Relaxed structures from a DFT study of Ga on Al's site at the threading edge (a-type) dislocation in AlN (P63mc)

They can include metastable forms and reference structures, such as a clean host or a free molecule. Learned potentials proposed many of the starting structures, and made any amorphous part.

The defect in the dipole's cell (Al339GaN340, charge -1, net moment 1 μB), relaxed in r2SCAN:
680
Lattice="26.4386 0 -0.0002 1.6211 26.9622 -0.0001 0 0 9.9566" pbc="T T T"
Al 23.261 19.13 0.006
Al 24.483 22.076 0.034
N 6.079 8.887 1.845
N 8.928 9.115 1.825
N 22.113 16.194 1.836
N 20.73 18.933 1.803
N 24.31 21.969 1.809
N 18.996 0.134 1.9
N 22.253 0.156 1.899
N 15.709 0.26 1.899
N 25.575 0.319 1.898
N 2.455 0.493 1.897
N 12.389 0.455 1.897
N 5.77 0.66 1.9
N 9.065 0.696 1.905
N 17.417 2.84 1.898
N 20.629 2.801 1.895
N 23.854 2.852 1.896
N 0.692 2.994 1.897
N 14.161 2.976 1.901
N 4.003 3.174 1.9
N 10.837 3.195 1.894
N 7.376 3.389 1.91
N 19.075 5.49 1.892
N 22.22 5.486 1.891
N 15.935 5.578 1.894
N 25.388 5.564 1.893
N 2.15 5.725 1.897
N 12.783 5.746 1.886
N 5.381 5.963 1.904
N 8.548 6.451 1.892
N 17.615 8.237 1.885
N 20.654 8.175 1.884
N 23.703 8.213 1.883
N 26.729 8.349 1.883
N 14.608 8.385 1.888
N 3.25 8.57 1.877
N 11.652 8.568 1.881
N 19.167 10.907 1.876
N 22.152 10.886 1.874
N 25.123 11.002 1.876
N 16.214 11.06 1.881
N 1.607 11.232 1.878
N 13.29 11.262 1.882
N 4.504 11.484 1.869
N 10.448 11.595 1.865
N 7.428 11.681 1.856
N 20.655 13.563 1.862
N 23.609 13.632 1.863
N 17.731 13.723 1.872
N 26.504 13.904 1.876
N 14.825 13.952 1.88
N 2.987 14.123 1.875
N 11.932 14.2 1.876
N 5.934 14.299 1.871
N 8.946 14.319 1.872
N 19.23 16.35 1.854
N 16.354 16.631 1.876
N 24.957 16.57 1.868
N 1.462 16.773 1.875
N 13.437 16.848 1.879
N 4.426 16.94 1.877
N 7.44 17.009 1.878
N 10.458 16.978 1.878
N 23.296 19.218 1.873
N 17.967 19.286 1.869
N 26.282 19.37 1.853
N 15.036 19.493 1.878
N 2.847 19.568 1.881
N 12.027 19.629 1.882
N 5.904 19.669 1.882
N 8.973 19.69 1.883
N 20.289 21.761 1.877
N 16.984 22.031 1.885
N 13.77 22.224 1.889
N 27.559 22.15 1.866
N 4.27 22.273 1.888
N 7.437 22.349 1.889
N 10.597 22.331 1.89
N 22.244 24.385 1.907
N 18.889 24.503 1.899
N 25.647 24.619 1.904
N 15.557 24.727 1.894
N 2.526 24.801 1.893
N 5.796 24.943 1.894
N 12.27 24.928 1.896
N 9.038 25.006 1.896
Al 21.641 20.458 2.449
Al 19.018 1.941 2.477
Al 22.247 1.96 2.477
Al 15.767 2.056 2.478
Al 25.521 2.104 2.479
Al 12.477 2.228 2.485
Al 2.385 2.278 2.478
Al 5.723 2.466 2.476
Al 9.071 2.523 2.479
Al 17.485 4.639 2.481
Al 20.645 4.598 2.479
Al 23.82 4.647 2.479
Al 0.589 4.781 2.48
Al 14.33 4.766 2.487
Al 3.832 4.961 2.478
Al 7.167 5.215 2.473
Al 19.118 7.285 2.482
Al 22.19 7.28 2.481
Al 16.065 7.376 2.486
Al 25.26 7.358 2.482
Al 1.856 7.512 2.484
Al 13.052 7.536 2.494
Al 4.809 7.724 2.481
Al 10.052 7.817 2.495
Al 7.579 8.06 2.458
Al 17.651 10.029 2.482
Al 20.656 9.964 2.479
Al 23.669 10.003 2.479
Al 26.652 10.145 2.48
Al 14.688 10.185 2.483
Al 3.141 10.368 2.477
Al 11.749 10.396 2.476
Al 6.027 10.642 2.474
Al 8.913 10.8 2.473
Al 19.158 12.687 2.477
Al 22.151 12.665 2.474
Al 25.125 12.789 2.477
Al 16.217 12.854 2.479
Al 1.592 13.034 2.476
Al 13.301 13.071 2.477
Al 4.507 13.262 2.478
Al 10.412 13.35 2.482
Al 7.44 13.425 2.48
Al 20.641 15.322 2.47
Al 23.63 15.402 2.471
Al 17.723 15.507 2.473
Al 26.489 15.712 2.474
Al 14.832 15.756 2.477
Al 2.985 15.911 2.478
Al 11.915 15.979 2.481
Al 5.945 16.068 2.48
Al 8.941 16.09 2.481
Al 22.115 17.916 2.456
Al 19.273 18.118 2.462
Al 16.44 18.432 2.475
Al 24.845 18.393 2.48
Al 1.385 18.562 2.479
Al 13.496 18.637 2.478
Al 4.395 18.722 2.477
Al 7.44 18.789 2.478
Al 10.485 18.76 2.478
Al 18.515 21.022 2.454
Ga 25.931 21.181 2.466
Al 2.713 21.349 2.473
Al 15.317 21.267 2.465
Al 12.153 21.412 2.472
Al 5.866 21.454 2.474
Al 9.009 21.475 2.475
Al 20.528 23.555 2.465
Al 24.002 23.642 2.477
Al 17.164 23.807 2.467
Al 27.353 23.904 2.471
Al 13.869 24.011 2.47
Al 4.189 24.056 2.472
Al 7.426 24.139 2.474
Al 10.635 24.122 2.474
Al 22.249 26.214 2.473
Al 18.951 26.308 2.472
Al 25.57 26.392 2.48
Al 15.632 26.513 2.474
Al 2.453 26.577 2.476
Al 5.762 26.735 2.474
Al 12.303 26.727 2.474
Al 9.042 26.809 2.474
Al 11.309 4.842 2.581
N 7.531 8.028 4.32
N 6.026 10.624 4.347
N 8.905 10.778 4.327
N 20.642 15.304 4.342
N 23.653 15.368 4.346
N 22.171 17.901 4.314
N 19.275 18.09 4.331
N 21.54 20.529 4.34
N 19.017 1.959 4.387
N 22.249 1.98 4.386
N 15.762 2.082 4.387
N 25.521 2.128 4.385
N 2.384 2.307 4.386
N 12.463 2.27 4.39
N 5.725 2.494 4.394
N 9.076 2.554 4.4
N 17.485 4.648 4.382
N 20.646 4.607 4.381
N 23.819 4.66 4.381
N 0.583 4.794 4.381
N 14.32 4.783 4.383
N 3.82 4.974 4.384
N 11.18 4.956 4.36
N 7.152 5.219 4.393
N 19.117 7.281 4.374
N 22.188 7.277 4.373
N 16.068 7.366 4.375
N 25.254 7.353 4.372
N 1.839 7.498 4.369
N 13.066 7.518 4.372
N 4.774 7.697 4.361
N 10.083 7.731 4.369
N 17.643 10.014 4.369
N 20.653 9.953 4.367
N 23.673 9.99 4.367
N 26.66 10.124 4.367
N 14.681 10.165 4.371
N 3.148 10.344 4.366
N 11.742 10.364 4.373
N 22.155 12.647 4.358
N 19.149 12.669 4.36
N 16.201 12.831 4.367
N 25.143 12.762 4.361
N 1.61 13.007 4.367
N 13.284 13.045 4.372
N 4.52 13.243 4.361
N 10.397 13.328 4.358
N 7.444 13.408 4.353
N 17.71 15.483 4.357
N 14.818 15.731 4.369
N 26.51 15.678 4.365
N 3 15.893 4.366
N 11.904 15.96 4.367
N 5.954 16.056 4.364
N 8.939 16.078 4.364
N 24.894 18.34 4.36
N 16.441 18.409 4.364
N 1.401 18.552 4.371
N 13.495 18.623 4.371
N 4.406 18.716 4.371
N 7.445 18.785 4.371
N 10.485 18.753 4.372
N 18.49 21.037 4.383
N 26.054 21.189 4.415
N 15.312 21.273 4.382
N 2.731 21.359 4.38
N 12.154 21.418 4.38
N 5.874 21.462 4.379
N 9.012 21.481 4.379
N 20.517 23.588 4.393
N 24.001 23.657 4.393
N 17.159 23.837 4.385
N 27.36 23.935 4.385
N 13.866 24.034 4.385
N 4.195 24.081 4.384
N 10.635 24.139 4.383
N 7.43 24.158 4.384
N 22.251 26.234 4.392
N 18.945 26.339 4.388
N 25.568 26.415 4.388
N 15.625 26.547 4.386
N 2.457 26.611 4.386
N 5.767 26.764 4.388
N 9.044 26.833 4.389
N 12.299 26.756 4.39
Al 12.76 5.745 4.948
Al 5.354 5.972 4.947
Al 8.508 6.522 4.932
Al 8.909 9.067 4.943
Al 22.136 16.208 4.948
Al 20.794 18.916 4.944
Al 23.322 19.288 4.94
Al 19 0.146 4.961
Al 22.258 0.17 4.963
Al 15.71 0.282 4.962
Al 25.57 0.335 4.965
Al 2.451 0.518 4.965
Al 12.389 0.485 4.962
Al 5.768 0.682 4.963
Al 9.062 0.715 4.962
Al 20.633 2.811 4.964
Al 17.42 2.853 4.963
Al 23.855 2.867 4.963
Al 0.687 3.012 4.963
Al 14.163 2.995 4.958
Al 3.995 3.196 4.961
Al 10.839 3.253 4.952
Al 7.369 3.41 4.959
Al 19.078 5.494 4.965
Al 22.22 5.492 4.965
Al 15.939 5.581 4.963
Al 25.382 5.572 4.962
Al 2.135 5.731 4.958
Al 17.615 8.232 4.969
Al 20.655 8.173 4.968
Al 23.703 8.21 4.967
Al 26.725 8.34 4.967
Al 14.609 8.374 4.971
Al 11.64 8.54 4.965
Al 3.24 8.552 4.966
Al 6.069 8.865 4.955
Al 19.163 10.9 4.969
Al 22.155 10.88 4.968
Al 16.205 11.045 4.969
Al 25.132 10.99 4.967
Al 1.617 11.213 4.965
Al 13.278 11.24 4.968
Al 4.511 11.467 4.964
Al 10.424 11.564 4.966
Al 7.431 11.658 4.962
Al 20.657 13.559 4.965
Al 23.622 13.622 4.966
Al 17.723 13.709 4.966
Al 14.812 13.93 4.967
Al 26.517 13.886 4.963
Al 2.997 14.108 4.966
Al 11.913 14.177 4.969
Al 5.942 14.284 4.966
Al 8.94 14.305 4.966
Al 19.237 16.339 4.959
Al 16.353 16.611 4.964
Al 24.966 16.559 4.958
Al 1.463 16.763 4.965
Al 13.43 16.829 4.97
Al 4.43 16.93 4.969
Al 7.44 17.001 4.968
Al 10.453 16.966 4.969
Al 18.006 19.263 4.961
Al 26.267 19.399 4.973
Al 15.054 19.478 4.969
Al 2.844 19.566 4.97
Al 12.034 19.622 4.97
Al 5.903 19.668 4.969
Al 8.975 19.687 4.969
Al 20.271 21.755 4.954
Al 16.985 22.041 4.964
Al 13.774 22.232 4.966
Al 27.543 22.151 4.981
Al 4.267 22.285 4.968
Al 10.599 22.339 4.967
Al 7.436 22.357 4.967
Al 22.257 24.386 4.96
Al 18.894 24.525 4.96
Al 25.634 24.61 4.967
Al 2.518 24.821 4.966
Al 15.56 24.751 4.963
Al 12.27 24.945 4.964
Al 5.794 24.962 4.966
Al 9.038 25.021 4.965
Al 24.38 21.875 5.055
N 6.079 8.887 6.823
N 8.928 9.115 6.803
N 4.503 11.485 6.847
N 10.448 11.595 6.843
N 7.428 11.681 6.834
N 20.655 13.561 6.838
N 23.609 13.633 6.842
N 5.934 14.299 6.849
N 22.113 16.189 6.805
N 19.229 16.348 6.833
N 20.726 18.941 6.808
N 17.965 19.285 6.843
N 18.996 0.134 6.877
N 22.253 0.159 6.879
N 15.71 0.259 6.877
N 25.578 0.323 6.875
N 2.455 0.493 6.875
N 12.389 0.455 6.875
N 5.77 0.66 6.879
N 9.065 0.696 6.883
N 17.417 2.84 6.876
N 20.628 2.802 6.873
N 23.854 2.853 6.875
N 0.693 2.995 6.875
N 14.161 2.976 6.879
N 4.003 3.174 6.878
N 10.837 3.195 6.872
N 7.376 3.389 6.888
N 19.074 5.49 6.87
N 22.22 5.486 6.87
N 15.935 5.578 6.872
N 25.388 5.564 6.872
N 2.151 5.725 6.875
N 12.783 5.746 6.864
N 5.381 5.963 6.882
N 8.548 6.451 6.87
N 17.615 8.237 6.863
N 20.654 8.175 6.862
N 23.703 8.213 6.861
N 26.729 8.349 6.861
N 14.608 8.385 6.866
N 3.25 8.571 6.856
N 11.652 8.568 6.86
N 19.167 10.907 6.853
N 22.152 10.886 6.852
N 25.123 11.002 6.854
N 16.213 11.06 6.859
N 1.607 11.232 6.857
N 13.29 11.262 6.86
N 17.731 13.722 6.851
N 26.503 13.906 6.856
N 14.825 13.951 6.859
N 2.986 14.125 6.853
N 11.931 14.2 6.854
N 8.946 14.319 6.85
N 16.354 16.631 6.855
N 24.955 16.579 6.855
N 1.46 16.777 6.852
N 13.437 16.848 6.857
N 4.426 16.94 6.855
N 7.44 17.009 6.856
N 10.458 16.978 6.857
N 23.28 19.229 6.856
N 26.278 19.411 6.856
N 15.035 19.493 6.856
N 2.847 19.568 6.858
N 12.027 19.629 6.86
N 5.903 19.669 6.861
N 8.973 19.69 6.861
N 20.303 21.755 6.88
N 16.987 22.029 6.871
N 24.375 21.972 6.887
N 27.537 22.135 6.877
N 13.771 22.223 6.869
N 4.269 22.274 6.867
N 7.436 22.349 6.868
N 10.597 22.331 6.869
N 22.249 24.386 6.883
N 18.892 24.503 6.879
N 25.654 24.634 6.872
N 15.558 24.727 6.873
N 2.524 24.799 6.872
N 5.796 24.943 6.873
N 12.271 24.927 6.875
N 9.038 25.006 6.875
Al 7.579 8.06 7.437
Al 20.641 15.32 7.444
Al 23.628 15.404 7.447
Al 26.487 15.716 7.45
Al 22.112 17.907 7.413
Al 19.267 18.116 7.437
Al 24.832 18.413 7.433
Al 1.377 18.568 7.45
Al 21.712 20.45 7.403
Al 18.529 21.016 7.431
Al 25.957 21.187 7.424
Al 2.711 21.349 7.449
Al 15.319 21.266 7.445
Al 20.538 23.556 7.439
Al 24.025 23.663 7.426
Al 17.167 23.807 7.446
Al 27.346 23.907 7.443
Al 13.87 24.011 7.449
Al 22.249 26.215 7.447
Al 18.952 26.308 7.45
Al 25.574 26.401 7.448
Al 19.018 1.941 7.454
Al 22.246 1.962 7.454
Al 15.767 2.056 7.457
Al 25.523 2.106 7.456
Al 12.477 2.228 7.463
Al 2.385 2.278 7.456
Al 5.723 2.466 7.455
Al 9.071 2.523 7.458
Al 17.485 4.639 7.459
Al 20.645 4.598 7.457
Al 23.82 4.648 7.457
Al 0.59 4.782 7.458
Al 14.33 4.766 7.465
Al 3.832 4.961 7.456
Al 7.167 5.215 7.451
Al 19.118 7.285 7.46
Al 22.19 7.28 7.459
Al 16.065 7.376 7.464
Al 25.26 7.359 7.46
Al 1.856 7.512 7.462
Al 13.052 7.536 7.472
Al 4.809 7.725 7.46
Al 10.051 7.817 7.473
Al 17.65 10.028 7.46
Al 20.655 9.964 7.457
Al 23.669 10.003 7.457
Al 26.652 10.145 7.458
Al 14.688 10.185 7.462
Al 3.141 10.368 7.456
Al 11.749 10.396 7.455
Al 6.027 10.642 7.453
Al 8.913 10.8 7.451
Al 19.158 12.686 7.454
Al 22.151 12.665 7.452
Al 25.125 12.79 7.455
Al 16.217 12.854 7.457
Al 1.591 13.035 7.454
Al 13.301 13.071 7.455
Al 4.506 13.263 7.456
Al 10.412 13.35 7.46
Al 7.44 13.425 7.458
Al 17.722 15.507 7.452
Al 14.831 15.756 7.455
Al 2.982 15.914 7.455
Al 11.915 15.979 7.459
Al 5.945 16.069 7.458
Al 8.94 16.09 7.459
Al 16.439 18.433 7.451
Al 13.496 18.637 7.456
Al 4.394 18.722 7.455
Al 7.44 18.789 7.456
Al 10.484 18.76 7.457
Al 12.153 21.412 7.451
Al 5.865 21.454 7.453
Al 9.008 21.475 7.453
Al 4.188 24.056 7.451
Al 7.425 24.139 7.452
Al 10.635 24.122 7.452
Al 15.632 26.513 7.453
Al 2.453 26.577 7.453
Al 5.762 26.735 7.453
Al 12.303 26.727 7.452
Al 9.042 26.809 7.452
Al 11.309 4.842 7.559
N 11.18 4.955 9.338
N 1.839 7.499 9.347
N 4.774 7.698 9.34
N 10.083 7.73 9.347
N 7.531 8.028 9.298
N 17.642 10.012 9.347
N 20.652 9.952 9.345
N 23.673 9.99 9.345
N 26.66 10.125 9.345
N 14.68 10.165 9.349
N 3.148 10.345 9.344
N 6.026 10.625 9.326
N 8.905 10.778 9.305
N 22.154 12.644 9.336
N 19.144 12.664 9.338
N 16.2 12.831 9.345
N 25.144 12.762 9.339
N 1.608 13.01 9.345
N 13.284 13.045 9.35
N 4.519 13.244 9.339
N 10.397 13.328 9.336
N 7.444 13.408 9.331
N 20.631 15.288 9.319
N 23.649 15.364 9.324
N 17.708 15.484 9.335
N 14.817 15.731 9.347
N 26.505 15.686 9.341
N 2.997 15.895 9.344
N 11.903 15.961 9.345
N 5.953 16.056 9.342
N 8.938 16.078 9.342
N 22.123 17.849 9.279
N 19.266 18.09 9.305
N 16.441 18.41 9.343
N 24.854 18.368 9.332
N 1.387 18.553 9.343
N 13.495 18.623 9.349
N 4.4 18.716 9.35
N 7.443 18.786 9.35
N 21.72 20.526 9.345
N 25.991 21.18 9.344
N 24.01 23.747 9.349
N 19.015 1.963 9.365
N 22.248 1.988 9.364
N 15.762 2.082 9.365
N 25.524 2.137 9.362
N 2.384 2.307 9.365
N 12.463 2.269 9.368
N 5.725 2.494 9.372
N 9.076 2.554 9.378
N 17.484 4.649 9.36
N 20.645 4.609 9.359
N 23.819 4.662 9.359
N 0.584 4.797 9.359
N 14.32 4.782 9.362
N 3.82 4.974 9.362
N 7.152 5.219 9.371
N 19.117 7.282 9.353
N 22.188 7.278 9.351
N 16.067 7.366 9.354
N 25.255 7.354 9.35
N 13.066 7.518 9.351
N 11.742 10.364 9.351
N 10.485 18.754 9.35
N 18.539 21.024 9.361
N 15.325 21.271 9.361
N 2.716 21.354 9.354
N 12.157 21.417 9.358
N 5.868 21.461 9.357
N 9.012 21.481 9.357
N 20.538 23.59 9.368
N 17.167 23.833 9.363
N 27.348 23.939 9.361
N 13.868 24.032 9.363
N 4.191 24.079 9.362
N 10.636 24.138 9.362
N 7.429 24.157 9.362
N 22.248 26.249 9.369
N 18.948 26.338 9.366
N 25.575 26.445 9.363
N 15.627 26.545 9.365
N 2.456 26.612 9.364
N 5.766 26.763 9.366
N 9.044 26.833 9.367
N 12.3 26.755 9.368
Al 18.998 0.153 9.94
Al 22.257 0.182 9.94
Al 15.711 0.281 9.94
Al 25.576 0.349 9.945
Al 2.451 0.519 9.943
Al 12.39 0.484 9.94
Al 5.768 0.682 9.941
Al 9.062 0.714 9.94
Al 20.631 2.815 9.942
Al 17.419 2.854 9.942
Al 23.856 2.871 9.941
Al 0.689 3.016 9.942
Al 14.163 2.995 9.937
Al 3.995 3.196 9.94
Al 10.839 3.252 9.931
Al 7.369 3.409 9.937
Al 19.077 5.495 9.944
Al 22.22 5.493 9.943
Al 15.938 5.581 9.942
Al 25.383 5.573 9.941
Al 2.136 5.733 9.936
Al 12.76 5.745 9.926
Al 5.354 5.972 9.926
Al 8.508 6.522 9.911
Al 17.614 8.231 9.947
Al 20.654 8.173 9.946
Al 23.703 8.21 9.945
Al 26.726 8.341 9.945
Al 14.608 8.374 9.949
Al 11.64 8.54 9.943
Al 3.24 8.553 9.944
Al 6.069 8.866 9.934
Al 8.909 9.067 9.921
Al 19.161 10.897 9.947
Al 22.155 10.878 9.946
Al 16.204 11.045 9.947
Al 25.132 10.99 9.946
Al 1.616 11.215 9.944
Al 13.277 11.24 9.946
Al 4.512 11.468 9.943
Al 10.424 11.564 9.944
Al 7.431 11.658 9.941
Al 20.652 13.548 9.944
Al 23.622 13.617 9.944
Al 17.722 13.708 9.944
Al 14.812 13.93 9.945
Al 26.516 13.889 9.941
Al 2.997 14.109 9.945
Al 11.912 14.177 9.947
Al 5.942 14.284 9.945
Al 8.94 14.305 9.944
Al 22.12 16.173 9.937
Al 19.235 16.337 9.937
Al 16.352 16.61 9.942
Al 24.96 16.556 9.933
Al 1.462 16.764 9.946
Al 13.43 16.829 9.948
Al 4.429 16.929 9.947
Al 7.439 17.001 9.947
Al 10.453 16.966 9.948
Al 20.782 18.911 9.905
Al 18.006 19.26 9.944
Al 26.256 19.395 9.943
Al 15.055 19.478 9.948
Al 2.836 19.563 9.949
Al 12.034 19.622 9.949
Al 5.9 19.667 9.948
Al 8.974 19.687 9.948
Al 20.334 21.756 9.922
Al 17.007 22.036 9.937
Al 27.528 22.147 9.941
Al 13.78 22.231 9.943
Al 4.259 22.282 9.947
Al 10.6 22.338 9.945
Al 7.434 22.356 9.945
Al 22.253 24.415 9.942
Al 18.9 24.522 9.938
Al 15.564 24.747 9.941
Al 2.517 24.821 9.946
Al 12.271 24.943 9.942
Al 5.792 24.961 9.944
Al 9.037 25.02 9.943
Al 25.653 24.667 9.954
